Relaxed structures from a DFT study of Sc on W's site at the stacking fault on (110) in WSi2 (I4/mmm)

They can include metastable forms and reference structures, such as a clean host or a free molecule. Learned potentials proposed many of the starting structures, and made any amorphous part.

A guest at one site (ScSi88W43), relaxed in r2SCAN:
132
Lattice="9.0289 0 0 4.4602 7.8503 0 -2.2572 0 24.9182" pbc="T T T"
Si 1.114 0.648 1.169
Si 5.628 0.648 1.168
W 3.372 1.962 1.166
W 7.886 1.962 1.165
Si 5.63 3.277 1.169
Si 10.145 3.277 1.168
Si 3.343 4.573 1.169
Si 7.858 4.573 1.169
W 5.602 5.888 1.165
W 10.116 5.888 1.165
Si 7.861 7.202 1.169
Si 12.375 7.202 1.169
W -0.001 0 3.435
Si 2.259 1.315 3.441
Si 6.773 1.315 3.44
Si 4.485 2.61 3.442
Si 9 2.61 3.44
W 2.229 3.927 3.436
W 6.745 3.925 3.435
Si 4.489 5.239 3.438
Si 9.003 5.239 3.439
Si 6.715 6.536 3.438
Si 11.23 6.536 3.439
W 8.975 7.848 3.437
Si 1.113 0.648 5.715
Si 5.624 0.649 5.714
W 3.372 1.962 5.702
W 7.886 1.962 5.704
Si 5.631 3.277 5.715
Si 10.149 3.276 5.714
Si 3.346 4.57 5.704
Si 7.859 4.573 5.71
W 5.602 5.887 5.706
W 10.117 5.887 5.714
Si 7.858 7.204 5.704
Si 12.374 7.202 5.71
W 4.519 0.011 7.989
Si 2.242 1.306 7.992
Si 6.78 1.315 7.976
Si 4.502 2.618 7.991
Si 8.993 2.609 7.977
W 2.225 3.912 7.989
W 6.756 3.937 7.961
Si 4.49 5.234 7.978
Si 8.998 5.235 7.982
Si 6.715 6.54 7.978
Si 11.236 6.539 7.982
W 4.448 7.837 7.961
Si 1.154 0.618 10.243
Si 5.701 0.603 10.242
W 7.886 1.963 10.242
Si 1.042 3.322 10.242
Si 5.591 3.306 10.243
Si 3.382 4.56 10.249
Si 7.87 4.584 10.24
W 5.603 5.887 10.238
W 10.117 5.887 10.232
Si 3.334 7.191 10.24
Si 7.823 7.216 10.249
Sc 3.371 1.963 10.281
Si 3.406 0.598 12.467
Si 7.92 0.633 12.458
W 1.118 1.962 12.459
W 5.628 1.963 12.459
Si 3.339 3.327 12.467
Si 7.855 3.292 12.457
Si 5.633 4.568 12.471
Si 10.135 4.582 12.479
W 3.338 5.915 12.505
W 7.867 5.861 12.505
Si 5.573 7.208 12.471
Si 10.099 7.193 12.479
W 2.256 0.008 14.722
W 6.775 0.004 14.742
Si -0.005 1.319 14.729
Si 4.524 1.31 14.723
Si 2.221 2.616 14.722
Si 6.75 2.607 14.728
W 4.49 3.919 14.722
W 9 3.922 14.741
Si 2.23 5.239 14.74
Si 6.745 5.235 14.737
Si 4.46 6.542 14.737
Si 8.975 6.537 14.74
Si -1.145 0.647 17.003
Si 3.368 0.648 17
W 1.117 1.959 17
W 5.628 1.966 17
Si 3.377 3.277 16.999
Si 7.89 3.279 17.003
Si 1.085 4.571 17.006
Si 5.599 4.572 17.007
W 3.348 5.885 17.002
W 7.858 5.891 17.002
Si 5.606 7.204 17.007
Si 10.12 7.205 17.006
W 2.258 0 19.274
W 6.772 0 19.272
Si 0.003 1.315 19.272
Si 4.516 1.315 19.273
Si 2.229 2.61 19.273
Si 6.742 2.61 19.272
W 4.487 3.925 19.274
W 9.001 3.926 19.272
Si 2.232 5.24 19.274
Si 6.746 5.24 19.275
Si 4.459 6.536 19.275
Si 8.973 6.536 19.275
Si -1.143 0.649 21.545
Si 3.371 0.649 21.545
W 1.115 1.963 21.543
W 5.63 1.962 21.543
Si 3.373 3.277 21.545
Si 7.888 3.277 21.545
Si 1.086 4.573 21.545
Si 5.601 4.573 21.545
W 3.345 5.888 21.543
W 7.86 5.888 21.543
Si 5.604 7.203 21.545
Si 10.118 7.202 21.544
W 2.257 0 23.813
W 6.772 0 23.814
Si 0.001 1.315 23.816
Si 4.516 1.314 23.815
Si 2.228 2.611 23.816
Si 6.743 2.611 23.815
W 4.487 3.925 23.814
W 9.002 3.925 23.813
Si 2.231 5.24 23.816
Si 6.746 5.24 23.816
Si 4.459 6.536 23.815
Si 8.973 6.536 23.816

A guest at one site (ScSi88W43), relaxed in r2SCAN:
132
Lattice="9.0289 0 0 4.4602 7.8503 0 -2.2572 0 24.9182" pbc="T T T"
Si 1.116 0.649 1.162
Si 5.628 0.648 1.165
W 3.373 1.963 1.161
W 7.885 1.965 1.163
Si 5.63 3.276 1.166
Si 10.146 3.277 1.164
Si 3.343 4.573 1.164
Si 7.859 4.574 1.165
W 5.604 5.885 1.163
W 10.115 5.887 1.161
Si 7.861 7.202 1.165
Si 12.373 7.201 1.162
W 0 0 3.417
W 4.514 0 3.428
Si 2.258 1.314 3.439
Si 6.772 1.31 3.435
Si 4.487 2.611 3.438
Si 9.004 2.61 3.433
W 2.23 3.925 3.429
W 6.744 3.925 3.446
Si 4.484 5.24 3.433
Si 9.002 5.239 3.438
Si 6.717 6.54 3.436
Si 11.231 6.536 3.439
Si 5.623 0.647 5.708
Si 1.121 0.654 5.683
W 3.379 1.968 5.698
W 7.887 1.959 5.706
Si 5.624 3.275 5.715
Si 10.147 3.278 5.707
Si 3.342 4.572 5.707
Si 7.865 4.575 5.715
W 5.602 5.891 5.706
W 10.109 5.882 5.698
Si 7.866 7.203 5.707
Si 12.368 7.196 5.683
Sc 0 -0.001 8.016
W 4.514 -0.001 7.987
Si 2.248 1.311 7.978
Si 6.745 1.321 7.979
Si 4.476 2.613 7.982
Si 9.009 2.627 7.98
W 2.23 3.925 7.985
W 6.745 3.925 7.991
Si 4.481 5.222 7.98
Si 9.013 5.237 7.981
Si 6.744 6.528 7.979
Si 11.241 6.539 7.978
Si 5.649 0.649 10.249
Si 1.091 3.284 10.246
Si 5.593 3.281 10.241
Si 3.369 4.567 10.247
Si 7.897 4.568 10.241
Si 7.84 7.201 10.248
Si 1.16 0.654 10.269
W 3.386 1.966 10.262
W 7.893 1.964 10.253
W 5.595 5.885 10.253
W 10.105 5.884 10.262
Si 3.3 7.196 10.27
Si 3.405 0.639 12.474
Si 7.908 0.646 12.472
W 1.112 1.965 12.48
W 5.63 1.962 12.492
Si 3.344 3.285 12.473
Si 7.853 3.287 12.469
Si 5.638 4.563 12.469
Si 10.145 4.565 12.473
W 3.349 5.885 12.481
W 7.859 5.888 12.491
Si 5.582 7.203 12.471
Si 10.084 7.212 12.474
W 2.258 0.001 14.733
Si 0.004 1.311 14.734
Si 4.516 1.313 14.736
Si 2.229 2.611 14.735
Si 6.742 2.613 14.736
W 4.487 3.928 14.729
W 9.003 3.923 14.729
Si 2.231 5.24 14.735
Si 6.747 5.238 14.736
Si 4.457 6.539 14.734
Si 8.973 6.538 14.736
W 11.232 7.849 14.733
Si -1.145 0.647 17.006
Si 3.368 0.647 17.005
W 1.115 1.963 17.001
W 5.629 1.963 17
Si 3.376 3.279 17.005
Si 7.891 3.279 17.005
Si 1.084 4.572 17.005
Si 5.598 4.572 17.005
W 3.346 5.887 17.001
W 7.86 5.887 17
Si 5.606 7.204 17.005
Si 10.121 7.204 17.005
W 2.257 0 19.272
W 6.772 0 19.271
Si 0.003 1.315 19.273
Si 4.516 1.315 19.274
Si 2.228 2.61 19.274
Si 6.743 2.611 19.274
W 4.488 3.925 19.271
W 9.002 3.926 19.272
Si 2.232 5.24 19.274
Si 6.747 5.24 19.273
Si 4.458 6.536 19.274
Si 8.972 6.536 19.274
Si -1.143 0.649 21.544
Si 3.371 0.649 21.543
W 1.115 1.963 21.541
W 5.63 1.962 21.54
Si 3.374 3.277 21.544
Si 7.888 3.277 21.543
Si 1.087 4.574 21.543
Si 5.601 4.574 21.544
W 3.345 5.888 21.54
W 7.859 5.888 21.541
Si 5.604 7.202 21.543
Si 10.118 7.202 21.544
W 2.257 0 23.81
W 6.772 0 23.81
Si 0.002 1.315 23.813
Si 4.515 1.315 23.813
Si 2.229 2.611 23.814
Si 6.743 2.611 23.813
W 4.487 3.925 23.809
W 9.002 3.925 23.81
Si 2.231 5.239 23.813
Si 6.746 5.24 23.814
Si 4.459 6.536 23.813
Si 8.973 6.536 23.813

A guest at one site (ScSi88W43), relaxed in r2SCAN:
132
Lattice="9.0289 0 0 4.4602 7.8503 0 -2.2572 0 24.9182" pbc="T T T"
W 3.372 1.963 1.143
Si 1.115 0.649 1.167
Si 5.629 0.652 1.162
W 7.887 1.962 1.155
Si 5.629 3.276 1.167
Si 10.145 3.272 1.162
Si 3.348 4.572 1.162
Si 7.86 4.574 1.164
W 5.602 5.888 1.155
W 10.117 5.887 1.173
Si 7.856 7.203 1.162
Si 12.374 7.201 1.165
Si 2.25 1.308 3.415
Si 6.775 1.316 3.435
Si 4.495 2.616 3.415
Si 8.998 2.609 3.435
W 2.228 3.928 3.433
W 6.751 3.929 3.422
Si 4.492 5.24 3.435
Si 8.996 5.236 3.445
Si 6.713 6.535 3.435
Si 11.238 6.539 3.445
W 4.454 7.846 3.422
W 8.976 7.847 3.432
Si 5.654 0.629 5.709
Si 1.122 0.652 5.711
Sc 3.372 1.962 5.714
W 7.887 1.962 5.716
Si 5.623 3.272 5.711
Si 10.12 3.296 5.708
Si 3.341 4.603 5.709
Si 7.848 4.568 5.71
W 5.602 5.888 5.717
W 10.117 5.887 5.719
Si 7.864 7.172 5.708
Si 12.386 7.207 5.71
W 4.514 0 8.001
Si 2.254 1.306 8.001
Si 6.776 1.312 7.985
Si 4.491 2.619 8.002
Si 8.997 2.612 7.986
W 2.23 3.924 8.001
W 6.753 3.93 8.007
Si 4.491 5.238 7.984
Si 8.996 5.236 7.975
Si 6.713 6.537 7.984
Si 11.237 6.538 7.975
W 4.451 7.844 8.007
Si 1.143 0.647 10.244
Si 5.661 0.647 10.248
Si 1.084 3.278 10.249
Si 5.601 3.279 10.243
Si 3.379 4.569 10.249
Si 7.886 4.571 10.246
W 10.116 5.888 10.235
Si 3.318 7.205 10.246
Si 7.825 7.207 10.249
W 3.372 1.962 10.269
W 7.887 1.963 10.254
W 5.603 5.888 10.258
Si 3.401 0.644 12.475
Si 7.914 0.644 12.473
W 1.114 1.965 12.485
W 5.63 1.96 12.483
Si 3.344 3.282 12.475
Si 7.859 3.281 12.473
Si 5.63 4.567 12.474
Si 10.143 4.572 12.47
W 3.342 5.89 12.48
W 7.863 5.886 12.481
Si 5.574 7.209 12.473
Si 10.091 7.203 12.47
W 2.257 0 14.73
W 6.773 0 14.731
Si 0.001 1.314 14.736
Si 4.518 1.313 14.735
Si 2.227 2.613 14.735
Si 6.743 2.613 14.736
W 4.488 3.926 14.73
W 9.001 3.926 14.731
Si 2.232 5.238 14.735
Si 6.746 5.238 14.736
Si 4.458 6.538 14.735
Si 8.972 6.538 14.735
Si -1.147 0.646 17.004
Si 3.368 0.647 17.005
W 1.115 1.962 16.998
W 5.629 1.963 16.999
Si 3.376 3.279 17.005
Si 7.89 3.279 17.004
Si 1.084 4.572 17.005
Si 5.598 4.572 17.004
W 3.345 5.887 16.998
W 7.859 5.888 16.998
Si 5.606 7.204 17.004
Si 10.121 7.204 17.004
W 2.257 0 19.269
W 6.772 0 19.27
Si 0.002 1.315 19.273
Si 4.517 1.315 19.272
Si 2.228 2.61 19.273
Si 6.742 2.61 19.273
W 4.488 3.925 19.27
W 9.002 3.925 19.268
Si 2.232 5.24 19.272
Si 6.747 5.24 19.273
Si 4.458 6.535 19.273
Si 8.973 6.536 19.273
Si -1.144 0.648 21.542
Si 3.371 0.648 21.542
W 1.115 1.963 21.538
W 5.63 1.963 21.538
Si 3.374 3.277 21.542
Si 7.888 3.277 21.542
Si 1.087 4.574 21.542
Si 5.601 4.574 21.542
W 3.345 5.888 21.538
W 7.86 5.888 21.537
Si 5.604 7.202 21.542
Si 10.118 7.202 21.542
Si 0 1.313 23.81
Si 4.516 1.315 23.811
Si 2.231 2.612 23.81
Si 6.743 2.61 23.811
W 4.489 3.926 23.807
W 9 3.928 23.808
Si 2.232 5.239 23.811
Si 6.746 5.239 23.812
Si 4.458 6.537 23.811
Si 8.974 6.536 23.812
W 6.719 7.848 23.808
W 11.231 7.849 23.806

A guest at one site (ScSi88W43), relaxed in r2SCAN:
132
Lattice="9.0289 0 0 4.4602 7.8503 0 -2.2572 0 24.9182" pbc="T T T"
Si 5.653 0.63 1.168
Si 1.121 0.653 1.169
Sc 3.372 1.963 1.168
W 7.887 1.963 1.169
Si 5.623 3.272 1.169
Si 10.12 3.295 1.168
Si 3.34 4.604 1.168
Si 7.852 4.57 1.168
W 5.602 5.888 1.169
W 10.117 5.888 1.17
Si 7.864 7.171 1.168
Si 12.381 7.206 1.168
Si 6.775 1.315 3.444
Si 8.998 2.61 3.445
Si 4.491 5.241 3.444
Si 8.998 5.236 3.433
Si 6.714 6.534 3.445
Si 11.236 6.539 3.433
Si 2.253 1.311 3.469
Si 4.492 2.614 3.47
W 2.229 3.928 3.453
W 6.75 3.928 3.46
W 4.455 7.847 3.46
W 8.976 7.848 3.453
Si 1.112 0.647 5.711
Si 5.625 0.651 5.716
W 3.373 1.962 5.744
W 7.887 1.963 5.73
Si 5.633 3.278 5.711
Si 10.149 3.274 5.715
Si 3.345 4.569 5.716
Si 7.857 4.572 5.714
W 5.603 5.888 5.731
W 10.117 5.888 5.713
Si 7.86 7.206 5.715
Si 12.378 7.203 5.713
Si 2.258 1.311 7.987
Si 6.774 1.313 7.985
Si 4.487 2.613 7.987
Si 9 2.612 7.985
W 2.228 3.927 7.994
W 6.746 3.925 7.997
Si 4.49 5.237 7.985
Si 9.005 5.238 7.983
Si 6.715 6.538 7.985
Si 11.229 6.537 7.983
W 4.458 7.849 7.997
W 8.976 7.847 7.995
Si 1.142 0.645 10.247
Si 5.656 0.645 10.246
W 3.372 1.962 10.244
W 7.887 1.963 10.245
Si 1.088 3.28 10.246
Si 5.603 3.279 10.247
Si 3.372 4.571 10.247
Si 7.887 4.571 10.245
W 5.603 5.888 10.245
W 10.117 5.888 10.246
Si 3.317 7.204 10.245
Si 7.833 7.205 10.246
Si 3.399 0.646 12.471
Si 7.914 0.645 12.471
W 1.115 1.963 12.475
W 5.629 1.963 12.476
Si 3.345 3.279 12.471
Si 7.86 3.28 12.47
Si 5.63 4.571 12.471
Si 10.144 4.57 12.471
W 3.345 5.888 12.476
W 7.859 5.888 12.475
Si 5.576 7.205 12.471
Si 10.089 7.205 12.47
W 2.257 0.001 14.724
W 6.772 0 14.724
Si 0.002 1.313 14.732
Si 4.517 1.313 14.733
Si 2.228 2.613 14.733
Si 6.742 2.613 14.732
W 4.488 3.926 14.725
W 9.002 3.926 14.724
Si 2.232 5.238 14.732
Si 6.747 5.238 14.733
Si 4.458 6.538 14.732
Si 8.972 6.538 14.733
Si -1.147 0.646 17.001
Si 3.368 0.646 17.002
W 1.115 1.963 16.992
W 5.629 1.962 16.992
Si 3.377 3.279 17.001
Si 7.891 3.279 17.001
Si 1.083 4.572 17.001
Si 5.598 4.572 17.002
W 3.345 5.888 16.992
W 7.859 5.888 16.991
Si 5.607 7.204 17.001
Si 10.12 7.204 17.001
Si 0.001 1.314 19.266
Si 4.516 1.316 19.268
Si 2.23 2.611 19.267
Si 6.742 2.609 19.269
W 4.489 3.926 19.262
W 9 3.928 19.264
Si 2.233 5.24 19.268
Si 6.747 5.24 19.27
Si 4.457 6.536 19.269
Si 8.972 6.535 19.271
W 6.719 7.848 19.264
W 11.23 7.849 19.262
Si -1.142 0.649 21.542
Si 3.371 0.653 21.538
W 1.115 1.963 21.515
W 5.63 1.963 21.529
Si 3.373 3.277 21.542
Si 7.888 3.273 21.538
Si 1.09 4.571 21.538
Si 5.602 4.574 21.54
W 3.345 5.888 21.529
W 7.86 5.888 21.547
Si 5.6 7.204 21.538
Si 10.117 7.202 21.54
Si -0.006 1.31 23.784
Si 4.517 1.315 23.81
Si 2.236 2.615 23.784
Si 6.742 2.61 23.81
W 4.492 3.928 23.797
W 9 3.928 23.804
Si 2.233 5.241 23.81
Si 6.74 5.236 23.822
Si 4.457 6.535 23.81
Si 8.98 6.54 23.822
W 6.719 7.848 23.804
W 11.227 7.848 23.797

A guest at one site (ScSi88W43), relaxed in r2SCAN:
132
Lattice="9.0289 0 0 4.4602 7.8503 0 -2.2572 0 24.9182" pbc="T T T"
Si 1.112 0.648 1.174
Si 5.635 0.652 1.2
W 3.371 1.965 1.181
W 7.892 1.965 1.188
Si 5.632 3.278 1.174
Si 10.139 3.273 1.162
Si 3.35 4.577 1.162
Si 7.857 4.572 1.174
W 5.597 5.885 1.188
W 10.118 5.885 1.181
Si 7.854 7.198 1.2
Si 12.377 7.202 1.174
Si 2.26 1.311 3.446
Si 6.773 1.314 3.442
Si 4.488 2.608 3.446
Si 9.001 2.611 3.444
W 2.23 3.925 3.438
Si 4.488 5.239 3.443
Si 9.001 5.242 3.446
Si 6.716 6.536 3.442
Si 11.229 6.539 3.446
W 0 0 3.456
W 4.514 0 3.47
W 6.745 3.925 3.456
Si 1.112 0.645 5.714
Si 5.627 0.647 5.716
W 3.371 1.965 5.723
W 7.889 1.964 5.725
Si 5.635 3.278 5.714
Si 10.149 3.279 5.712
Si 3.34 4.571 5.712
Si 7.855 4.572 5.714
W 5.601 5.887 5.725
W 10.119 5.885 5.724
Si 7.863 7.203 5.716
Si 12.378 7.205 5.714
W 0 -0.001 7.993
W 4.514 -0.001 7.991
Si 2.26 1.313 7.982
Si 6.774 1.312 7.983
Si 4.485 2.612 7.982
Si 9 2.612 7.982
W 2.23 3.925 7.993
W 6.744 3.925 7.993
Si 4.489 5.237 7.982
Si 9.005 5.237 7.983
Si 6.715 6.537 7.983
Si 11.229 6.537 7.983
Si 1.143 0.646 10.244
Si 5.656 0.646 10.245
W 3.373 1.962 10.241
W 7.887 1.963 10.241
Si 1.088 3.28 10.243
Si 5.602 3.279 10.244
Si 3.372 4.57 10.244
Si 7.887 4.571 10.244
W 5.602 5.888 10.24
W 10.117 5.888 10.242
Si 3.318 7.204 10.244
Si 7.833 7.205 10.244
Si 3.399 0.646 12.469
Si 7.914 0.646 12.469
W 1.115 1.962 12.471
W 5.629 1.963 12.473
Si 3.345 3.279 12.468
Si 7.86 3.28 12.469
Si 5.63 4.571 12.469
Si 10.144 4.57 12.469
W 3.345 5.888 12.472
W 7.859 5.888 12.471
Si 5.576 7.205 12.468
Si 10.089 7.205 12.469
W 2.258 0.001 14.721
W 6.772 0.001 14.72
Si 0.002 1.313 14.73
Si 4.517 1.313 14.73
Si 2.227 2.613 14.73
Si 6.742 2.613 14.731
W 4.488 3.926 14.72
W 9.002 3.926 14.72
Si 2.232 5.238 14.731
Si 6.747 5.238 14.73
Si 4.457 6.538 14.73
Si 8.972 6.538 14.73
Si -1.146 0.646 16.999
Si 3.369 0.647 16.997
W 1.113 1.965 16.989
W 5.631 1.964 16.988
Si 3.377 3.278 16.999
Si 7.891 3.279 17.001
Si 1.083 4.571 17.001
Si 5.597 4.572 16.999
W 3.343 5.887 16.988
W 7.861 5.885 16.989
Si 5.605 7.203 16.997
Si 10.12 7.205 16.999
W 2.257 0 19.243
W 6.772 0 19.257
Si 0.002 1.311 19.267
Si 4.516 1.314 19.271
Si 2.231 2.608 19.267
Si 6.743 2.611 19.27
W 4.487 3.925 19.257
W 9.002 3.925 19.275
Si 2.231 5.24 19.269
Si 6.743 5.242 19.267
Si 4.459 6.536 19.271
Si 8.972 6.54 19.267
Si -1.145 0.648 21.539
Si 3.378 0.652 21.513
W 1.114 1.965 21.532
W 5.634 1.965 21.525
Si 3.375 3.278 21.539
Si 5.6 4.572 21.539
W 3.34 5.885 21.525
W 7.861 5.885 21.532
Si 5.597 7.198 21.513
Si 10.12 7.203 21.539
Si 7.882 3.273 21.551
Si 1.093 4.577 21.551
Sc 2.257 0 23.816
W 6.772 0 23.816
Si -0.023 1.332 23.816
Si 4.509 1.31 23.816
Si 2.225 2.641 23.816
Si 6.737 2.607 23.816
W 4.487 3.925 23.816
W 9.002 3.925 23.816
Si 2.238 5.243 23.816
Si 6.749 5.209 23.816
Si 4.466 6.54 23.816
Si 8.998 6.518 23.815
